Relaxed point defects in Hf10Ta6C15 (Im-3m)

Each is one defect in a periodic cell, named by the atoms that it adds and removes. Nearby atoms may have rearranged, and its site needn't be the most stable one. Unless it was free, the lattice is the bulk crystal's, which may come from another functional.

Cu in place of one Hf atom (C30CuHf19Ta12), relaxed in r2SCAN:
62
Lattice="0 0 -9.1256 0 9.1256 0 9.1256 0 0" pbc="T T T"
Cu 2.372 0.216 -8.912
Hf 2.287 2.269 -6.857
C 4.559 2.256 -6.87
Hf 6.844 2.275 -6.851
Ta 0.009 4.564 -6.85
C 2.272 4.563 -6.855
Hf 4.565 4.564 -6.944
C 6.865 4.563 -6.865
Hf 2.289 6.865 -6.875
C 4.558 6.869 -6.873
Hf 6.844 6.851 -6.855
Ta 4.545 9.123 -6.898
Hf 0.02 0.002 -6.777
C 2.297 -0.001 -6.776
C 6.821 -0.001 -6.826
C 0.012 2.297 -6.83
C 0.015 6.832 -6.835
C 0.004 0 -4.566
Ta 2.285 0.001 -4.578
Hf 4.565 2.182 -4.563
Ta 0.009 2.276 -4.562
C 2.272 2.271 -4.564
C 6.865 2.261 -4.563
C 0.008 4.563 -4.563
Hf 2.201 4.565 -4.562
Hf 6.94 4.564 -4.563
Ta 0.013 6.851 -4.565
C 2.271 6.854 -4.567
Hf 4.563 6.942 -4.565
C 6.865 6.864 -4.564
C 4.563 9.125 -4.568
Ta 6.858 9.124 -4.56
Hf 0.036 9.124 -2.354
C 2.301 9.121 -2.377
C 0.015 2.291 -2.295
Hf 2.289 2.252 -2.262
C 4.558 2.254 -2.257
Hf 6.844 2.272 -2.275
Ta 0.013 4.562 -2.276
C 2.271 4.559 -2.273
C 6.865 4.562 -2.263
C 0.017 6.831 -2.295
Hf 2.291 6.867 -2.259
C 4.558 6.868 -2.259
Hf 6.845 6.852 -2.274
C 6.824 9.124 -2.304
Hf 4.563 4.561 -2.185
Ta 4.53 9.121 -2.228
Ta 4.545 2.228 -0.003
Hf 0.02 2.349 0.001
C 6.821 2.301 -0.001
C 2.296 2.351 -0.001
Ta 2.285 4.549 0
C 0.004 4.56 -0.001
C 4.563 4.559 -0.002
Ta 6.858 4.566 -0.003
C 2.301 6.75 -0.005
Hf 0.036 6.772 -0.002
C 6.824 6.823 -0.002
Ta 4.53 6.898 -0.005
C 4.553 9.122 -0.005
Hf 6.789 9.124 -0.002

Cu in place of one Ta atom (C30CuHf20Ta11), relaxed in r2SCAN:
62
Lattice="0 0 -9.1256 0 9.1256 0 9.1256 0 0" pbc="T T T"
Hf 6.769 0.002 -9.124
Ta 4.559 2.281 -9.124
C 6.835 2.304 -9.125
Hf 0.009 2.367 -9.124
C 0.003 4.565 -9.125
Ta 2.285 4.565 -9.124
C 4.566 4.565 -9.124
Ta 6.847 4.565 -9.124
Hf 0.009 6.763 -9.124
Ta 4.559 6.85 -9.124
C 6.835 6.826 -9.125
C 2.324 0.002 -6.895
Ta 4.562 0.002 -6.852
C 4.559 2.263 -6.861
C 2.266 4.565 -6.871
Hf 4.56 4.565 -6.926
C 6.86 4.565 -6.864
C 4.559 6.867 -6.861
C 6.838 0.002 -6.825
C 0.01 2.301 -6.822
Hf 2.284 2.254 -6.813
Hf 6.848 2.278 -6.838
Ta 0.011 4.565 -6.839
C 0.01 6.829 -6.822
Hf 2.284 6.876 -6.813
Hf 6.848 6.852 -6.838
Hf 0.038 0.002 -6.716
C 4.626 0.002 -4.563
Ta 6.845 0.002 -4.562
C 9.055 0.002 -4.562
Hf 4.535 2.162 -4.562
Ta 0.005 2.295 -4.562
C 2.244 2.332 -4.561
C 6.855 2.265 -4.562
Hf 2.195 4.565 -4.562
Hf 6.927 4.565 -4.562
C 9.124 4.565 -4.562
Ta 0.005 6.836 -4.562
C 2.244 6.798 -4.561
C 6.855 6.865 -4.562
Hf 4.535 6.968 -4.562
Cu 2.355 0.002 -4.524
Hf 0.035 0.002 -2.407
Ta 4.565 0.002 -2.272
C 6.837 0.002 -2.299
C 0.009 2.301 -2.301
Hf 2.284 2.256 -2.31
C 4.559 2.263 -2.263
Hf 6.848 2.278 -2.286
Ta 0.011 4.565 -2.284
C 2.266 4.565 -2.253
C 6.86 4.565 -2.26
C 0.009 6.829 -2.301
Hf 2.284 6.874 -2.31
C 4.559 6.867 -2.263
Hf 6.848 6.852 -2.286
C 2.322 0.002 -2.232
Hf 4.56 4.565 -2.197
Hf 2.375 0.002 -0.002
C 4.572 0.002 0
C 2.304 2.311 0.001
C 2.304 6.819 0.001

Cu in place of one C atom (C29CuHf20Ta12), relaxed in r2SCAN:
62
Lattice="0 0 -9.1256 0 9.1256 0 9.1256 0 0" pbc="T T T"
Hf 2.362 0.011 -9.114
Hf 6.764 0.011 -9.114
Ta 2.256 4.565 -9.123
Ta 6.87 4.565 -9.123
Cu 0 2.275 -6.851
Hf 2.419 2.276 -6.85
C 4.563 2.269 -6.856
Hf 6.707 2.276 -6.85
C 2.271 4.569 -6.868
Hf 4.563 4.598 -6.94
C 6.855 4.569 -6.868
Ta 0 4.714 -6.851
C 4.563 6.862 -6.859
C 0 6.814 -6.823
Hf 2.31 6.844 -6.843
Hf 6.816 6.844 -6.843
Hf 0 8.971 -6.751
C 2.307 9.117 -6.819
Ta 4.563 9.085 -6.833
C 6.818 9.117 -6.819
Ta 2.256 0.003 -4.56
Ta 6.87 0.003 -4.56
C 2.271 2.257 -4.556
C 6.855 2.257 -4.556
C 0 4.567 -4.559
Hf 2.186 4.551 -4.574
Hf 6.939 4.551 -4.574
C 2.271 6.857 -4.553
Hf 4.563 6.933 -4.553
C 6.855 6.857 -4.553
C 4.563 9.117 -4.554
Hf 4.563 2.185 -4.528
Ta 0 6.839 -4.524
C 0 9.102 -4.546
Ta 0 2.274 -4.412
Hf 0 9.102 -2.351
C 0 2.302 -2.311
Hf 2.31 2.283 -2.282
C 4.563 2.266 -2.263
Hf 6.816 2.283 -2.282
Ta 0 4.601 -2.287
C 2.271 4.573 -2.268
C 6.855 4.573 -2.268
C 0 6.826 -2.3
Hf 2.292 6.845 -2.28
Hf 6.834 6.845 -2.28
C 4.563 6.865 -2.261
C 2.31 9.118 -2.294
Ta 4.563 9.114 -2.279
C 6.816 9.118 -2.294
Hf 4.563 4.572 -2.193
Hf 0 2.375 -0.154
C 2.307 2.307 -0.009
Ta 4.563 2.293 -0.041
C 6.818 2.307 -0.009
C 0 4.58 -0.024
C 4.563 4.571 -0.009
Hf 0 6.774 -0.024
C 2.31 6.832 -0.008
Ta 4.563 6.846 -0.011
C 6.816 6.832 -0.008
C 4.563 9.123 -0.002
